Relaxed point defects in HfN2Li2 (P-3m1)

Each is one defect in a periodic cell, named by the atoms that it adds and removes. Nearby atoms may have rearranged, and its site needn't be the most stable one. Unless it was free, the lattice is the bulk crystal's, which may come from another functional.

One N vacancy (Hf16Li32N31), relaxed in r2SCAN:
79
Lattice="1.6219 8.4275 -5.4217 1.6219 8.4275 5.4217 8.1094 -2.8092 5.4217" pbc="T T T"
Li 1.62 6.576 -3.36
Li 3.298 9.33 -3.331
Li 1.615 4.722 -2.098
Li 3.229 7.484 -2.073
N 3.232 3.739 -1.223
N 1.622 6.557 -1.205
N 4.856 6.552 -1.212
N 3.247 9.363 -1.208
Hf 1.704 2.856 -0.079
Hf 3.255 5.642 0.01
Hf 6.493 5.621 -0.005
Hf 4.838 8.43 0.009
Hf 3.24 11.234 0.011
Hf 6.481 11.258 0.008
Hf 4.881 14.03 0.008
N 3.234 1.88 1.199
N 1.624 4.669 1.199
N 4.873 4.686 1.204
N 8.122 4.691 1.191
N 3.252 7.487 1.215
N 6.501 7.498 1.191
N 4.863 10.297 1.209
N 8.106 10.287 1.194
N 3.239 13.109 1.209
N 6.481 13.106 1.212
N 4.852 15.922 1.194
Li 4.863 0.936 2.078
Li 3.239 3.743 2.068
Li 6.495 3.773 2.076
Li 4.893 6.547 2.076
Li 8.057 6.524 2.089
Li 1.62 6.552 2.078
Li 3.227 9.372 2.085
Li 6.505 9.352 2.062
Li 9.729 9.428 2.091
Li 4.851 12.164 2.084
Li 8.102 12.163 2.074
Li 6.475 14.981 2.074
Li 4.836 -0.956 3.321
Li 3.239 1.89 3.347
Li 6.492 1.912 3.322
Li 1.634 4.669 3.347
Li 4.863 4.681 3.34
Li 8.122 4.674 3.35
Li 3.28 7.476 3.322
Li 6.487 7.506 3.35
Li 4.897 10.275 3.324
Li 8.096 10.291 3.349
Li 6.485 13.108 3.343
Li 9.735 7.493 3.404
N 6.498 -1.867 4.224
N 4.876 0.933 4.196
N 8.11 0.925 4.229
N 3.248 3.748 4.217
N 6.487 3.75 4.214
N 1.624 6.565 4.196
N 4.869 6.552 4.214
N 8.111 6.556 4.21
N 3.234 9.37 4.229
N 6.49 9.363 4.217
N 9.732 9.367 4.213
N 8.102 12.166 4.21
Hf 6.407 0.046 5.338
Hf 1.622 8.335 5.338
Hf 8.111 2.806 5.424
Hf 6.489 5.619 5.414
Hf 9.719 5.616 5.425
Hf 4.864 8.431 5.424
Hf 8.101 8.418 5.425
Hf 6.514 11.235 5.432
Hf 9.72 11.212 5.43
N 8.109 4.679 6.631
N 6.485 7.493 6.631
N 9.729 7.49 6.634
N 8.11 10.309 6.636
Li 8.118 6.559 7.501
Li 9.73 9.346 7.507
Li 8.078 4.666 8.742
Li 9.731 7.491 8.793
